Relaxed structures: P63/mmc Zr2InN(0001) on Pnma SrSnO3(010)

10 cells of Zr2InN(0001) on 3 of SrSnO3(010), with [1-100] along [100]; the film is strained by +4.4% and +0.5% in the plane and −2.0% along its normal. The learned potential PET-MAD placed the film on the substrate, for up to three pairs of terminations. DFT then relaxed up to 6 Å on each side of the interface, with the rest of the substrate held and the rest of the film rigid, and the same atoms of each slab alone.

The interface (20 In, 20 N, 90 O, 30 Sn, 30 Sr and 40 Zr atoms), relaxed in r2SCAN+rVV10:
230
Lattice="0 5.7189 0 -17.1544 0 0 0 0 46.08" pbc="T T F"
O -16.858 0.087 6.592
O -11.14 0.087 6.592
O -5.422 0.087 6.592
O -14.591 2.946 6.593
O -8.872 2.946 6.593
O -3.154 2.946 6.593
Sr -17.061 2.667 6.767
Sr -11.343 2.667 6.767
Sr -5.625 2.667 6.767
Sr -14.381 5.524 6.767
Sr -8.663 5.524 6.767
Sr -2.945 5.524 6.767
O -13.118 1.17 8.392
O -7.4 1.17 8.392
O -1.682 1.17 8.392
O -12.614 4.031 8.388
O -6.896 4.031 8.388
O -1.177 4.031 8.388
Sn -14.285 2.846 8.606
Sn -8.567 2.846 8.606
Sn -2.849 2.846 8.606
Sn -11.445 5.705 8.604
Sn -5.727 5.705 8.604
Sn -0.009 5.705 8.604
O -15.969 1.665 8.884
O -10.251 1.665 8.884
O -4.533 1.665 8.884
O -15.481 4.523 8.883
O -9.763 4.523 8.883
O -4.045 4.523 8.883
O -13.923 2.777 10.635
O -8.205 2.777 10.635
O -2.487 2.777 10.635
O -11.808 5.635 10.634
O -6.09 5.635 10.634
O -0.372 5.635 10.634
Sr -14.318 0.162 10.662
Sr -8.6 0.162 10.662
Sr -2.881 0.162 10.662
Sr -17.131 3.024 10.662
Sr -11.413 3.024 10.662
Sr -5.695 3.024 10.662
O -15.912 1.615 12.374
O -10.194 1.615 12.374
O -4.476 1.615 12.374
O -15.538 4.475 12.374
O -9.819 4.475 12.374
O -4.101 4.475 12.374
Sn -11.436 0 12.656
Sn -5.718 0 12.656
Sn 0 0 12.656
Sn -14.295 2.859 12.656
Sn -8.577 2.859 12.656
Sn -2.859 2.859 12.656
O -13.053 1.244 12.938
O -7.335 1.244 12.938
O -1.617 1.244 12.938
O -12.678 4.103 12.938
O -6.96 4.103 12.938
O -1.242 4.103 12.938
O -16.774 0.071 14.676
O -11.056 0.071 14.676
O -5.338 0.071 14.676
Sr -11.465 2.712 14.676
Sr -5.747 2.712 14.676
Sr -0.029 2.712 14.676
O -14.676 2.93 14.676
O -8.958 2.93 14.676
O -3.24 2.93 14.676
Sr -14.266 5.571 14.676
Sr -8.548 5.571 14.676
Sr -2.83 5.571 14.676
O -13.053 1.244 16.414
O -7.335 1.244 16.414
O -1.617 1.244 16.414
O -12.678 4.103 16.414
O -6.96 4.103 16.414
O -1.242 4.103 16.414
Sn -11.436 0 16.696
Sn -5.718 0 16.696
Sn 0 0 16.696
Sn -14.295 2.859 16.696
Sn -8.577 2.859 16.696
Sn -2.859 2.859 16.696
O -15.912 1.615 16.979
O -10.194 1.615 16.979
O -4.476 1.615 16.979
O -15.538 4.475 16.979
O -9.819 4.475 16.979
O -4.101 4.475 16.979
Sr -14.325 0.148 18.717
Sr -8.606 0.148 18.717
Sr -2.888 0.148 18.717
O -13.915 2.789 18.717
O -8.197 2.789 18.717
O -2.479 2.789 18.717
Sr -17.125 3.007 18.717
Sr -11.407 3.007 18.717
Sr -5.689 3.007 18.717
O -11.817 5.648 18.717
O -6.099 5.648 18.717
O -0.38 5.648 18.717
O -15.876 1.593 20.392
O -4.137 4.452 20.392
O -10.178 1.596 20.469
O -9.835 4.456 20.469
O -4.485 1.602 20.557
O -15.528 4.461 20.558
Sn -14.288 2.846 20.741
Sn -8.573 2.841 20.724
Sn -11.44 5.701 20.724
Sn -5.725 5.706 20.741
Sn -17.15 0.016 20.77
Sn -2.863 2.875 20.77
O -1.606 1.275 20.946
O -1.253 4.134 20.946
O -13.02 1.245 20.982
O -7.342 1.226 20.967
O -12.671 4.085 20.968
O -6.993 4.105 20.982
Sr -17.1 2.723 22.589
Sr -11.447 2.667 22.609
Sr -8.567 5.527 22.609
Sr -2.913 5.583 22.589
Sr -5.724 2.821 22.687
Sr -14.289 5.681 22.687
O -16.66 0.207 22.797
O -11.044 0.176 22.79
O -14.654 2.632 22.802
O -8.969 3.035 22.79
O -3.354 3.066 22.797
O -5.359 5.492 22.802
O -7.165 1.235 23.93
O -1.722 1.462 23.921
O -12.849 4.094 23.931
O -1.136 4.322 23.919
Sn -0.413 0.258 24.818
Sn -8.423 2.523 24.767
Sn -2.445 3.118 24.817
Sn -11.589 5.381 24.767
Sn -5.781 5.675 24.85
O -13.043 1.134 24.935
Sn -14.231 2.815 24.85
O -6.968 3.993 24.935
O -16.126 1.791 25.199
O -3.886 4.651 25.199
O -4.064 2.132 26.282
O -15.945 4.992 26.284
O -10.878 2.346 26.368
O -9.132 5.205 26.368
Zr -16.029 1.254 27.29
Zr -12.514 1.421 27.253
Zr -3.979 4.113 27.29
Zr -7.495 4.28 27.253
Zr -2.348 1.347 27.364
Zr -9.221 1.351 27.38
Zr -5.678 1.357 27.445
Zr -14.331 4.216 27.446
Zr -10.788 4.21 27.38
Zr -0.508 4.207 27.363
N -7.453 0.345 28.615
N -4.018 0.35 28.552
N -0.487 0.33 28.598
N -14.334 0.401 28.567
N -10.871 0.437 28.602
N -15.991 3.209 28.553
N -12.556 3.204 28.616
N -2.367 3.189 28.598
N -9.139 3.297 28.602
N -5.675 3.26 28.566
Zr -14.293 2.258 29.785
Zr -10.877 2.306 29.849
Zr -7.42 2.298 29.792
Zr -0.574 2.267 29.755
Zr -5.716 5.117 29.784
Zr -2.281 5.126 29.755
Zr -12.59 5.158 29.792
Zr -9.132 5.165 29.849
Zr -4.006 2.252 29.851
Zr -16.004 5.112 29.851
In -16.009 1.36 32.239
In -12.578 1.36 32.239
In -9.147 1.36 32.239
In -5.716 1.36 32.239
In -2.285 1.36 32.239
In -14.293 4.22 32.239
In -10.863 4.22 32.239
In -7.432 4.22 32.239
In -4.001 4.22 32.239
In -0.57 4.22 32.239
Zr -14.293 2.288 34.671
Zr -10.862 2.288 34.671
Zr -7.431 2.288 34.671
Zr -4 2.288 34.671
Zr -0.569 2.288 34.671
Zr -16.008 5.147 34.671
Zr -12.578 5.147 34.671
Zr -9.147 5.147 34.671
Zr -5.716 5.147 34.671
Zr -2.285 5.147 34.671
N -14.293 0.383 35.9
N -10.862 0.383 35.9
N -7.431 0.383 35.9
N -4.001 0.383 35.9
N -0.57 0.383 35.9
N -16.009 3.243 35.9
N -12.578 3.243 35.9
N -9.147 3.243 35.9
N -5.716 3.243 35.9
N -2.285 3.243 35.9
Zr -16.011 1.338 37.088
Zr -12.581 1.338 37.088
Zr -9.15 1.338 37.088
Zr -5.719 1.338 37.088
Zr -2.288 1.338 37.088
Zr -14.296 4.197 37.088
Zr -10.865 4.197 37.088
Zr -7.434 4.197 37.088
Zr -4.003 4.197 37.088
Zr -0.572 4.197 37.088
In -14.297 2.255 39.55
In -10.866 2.255 39.55
In -7.435 2.255 39.55
In -4.004 2.255 39.55
In -0.573 2.255 39.55
In -16.012 5.114 39.55
In -12.581 5.114 39.55
In -9.15 5.114 39.55
In -5.719 5.114 39.55
In -2.288 5.114 39.55

The strained slab of P63/mmc Zr2InN(0001) alone (20 In, 20 N and 40 Zr atoms), relaxed in r2SCAN+rVV10:
80
Lattice="0 5.7189 0 -17.1544 0 0 0 0 25.6" pbc="T T F"
Zr -16.008 1.302 6.74
Zr -12.577 1.302 6.74
Zr -9.146 1.302 6.74
Zr -5.716 1.302 6.74
Zr -2.285 1.302 6.74
Zr -14.293 4.162 6.74
Zr -10.862 4.162 6.74
Zr -7.431 4.162 6.74
Zr -4 4.161 6.74
Zr -0.569 4.162 6.74
N -14.293 0.336 7.95
N -10.862 0.336 7.95
N -7.431 0.336 7.95
N -4 0.336 7.95
N -0.569 0.336 7.95
N -16.008 3.196 7.95
N -12.578 3.196 7.95
N -9.147 3.196 7.95
N -5.716 3.196 7.95
N -2.285 3.196 7.95
Zr -14.293 2.243 9.136
Zr -10.862 2.243 9.136
Zr -7.431 2.243 9.136
Zr -4 2.243 9.136
Zr -0.57 2.243 9.136
Zr -16.009 5.102 9.136
Zr -12.578 5.102 9.136
Zr -9.147 5.102 9.136
Zr -5.716 5.102 9.136
Zr -2.285 5.102 9.136
In -16.009 1.318 11.579
In -12.578 1.318 11.579
In -9.147 1.318 11.579
In -5.716 1.318 11.579
In -2.285 1.318 11.579
In -14.293 4.177 11.579
In -10.862 4.177 11.579
In -7.431 4.177 11.579
In -4 4.177 11.579
In -0.57 4.177 11.579
Zr -14.293 2.245 14.012
Zr -10.862 2.245 14.012
Zr -7.431 2.245 14.012
Zr -4 2.245 14.012
Zr -0.569 2.245 14.012
Zr -16.008 5.105 14.012
Zr -12.577 5.105 14.012
Zr -9.146 5.105 14.012
Zr -5.715 5.105 14.012
Zr -2.284 5.105 14.012
N -14.293 0.341 15.24
N -10.862 0.341 15.24
N -7.431 0.341 15.24
N -4 0.341 15.24
N -0.569 0.341 15.24
N -16.008 3.2 15.24
N -12.578 3.2 15.24
N -9.147 3.2 15.24
N -5.716 3.2 15.24
N -2.285 3.2 15.24
Zr -16.011 1.295 16.428
Zr -12.58 1.295 16.428
Zr -9.149 1.295 16.428
Zr -5.718 1.295 16.428
Zr -2.287 1.295 16.428
Zr -14.296 4.155 16.428
Zr -10.865 4.155 16.428
Zr -7.434 4.155 16.428
Zr -4.003 4.155 16.428
Zr -0.572 4.155 16.428
In -14.296 2.213 18.891
In -10.865 2.213 18.891
In -7.434 2.213 18.891
In -4.003 2.213 18.891
In -0.573 2.213 18.891
In -16.012 5.072 18.891
In -12.581 5.072 18.891
In -9.15 5.072 18.891
In -5.719 5.072 18.891
In -2.288 5.072 18.891
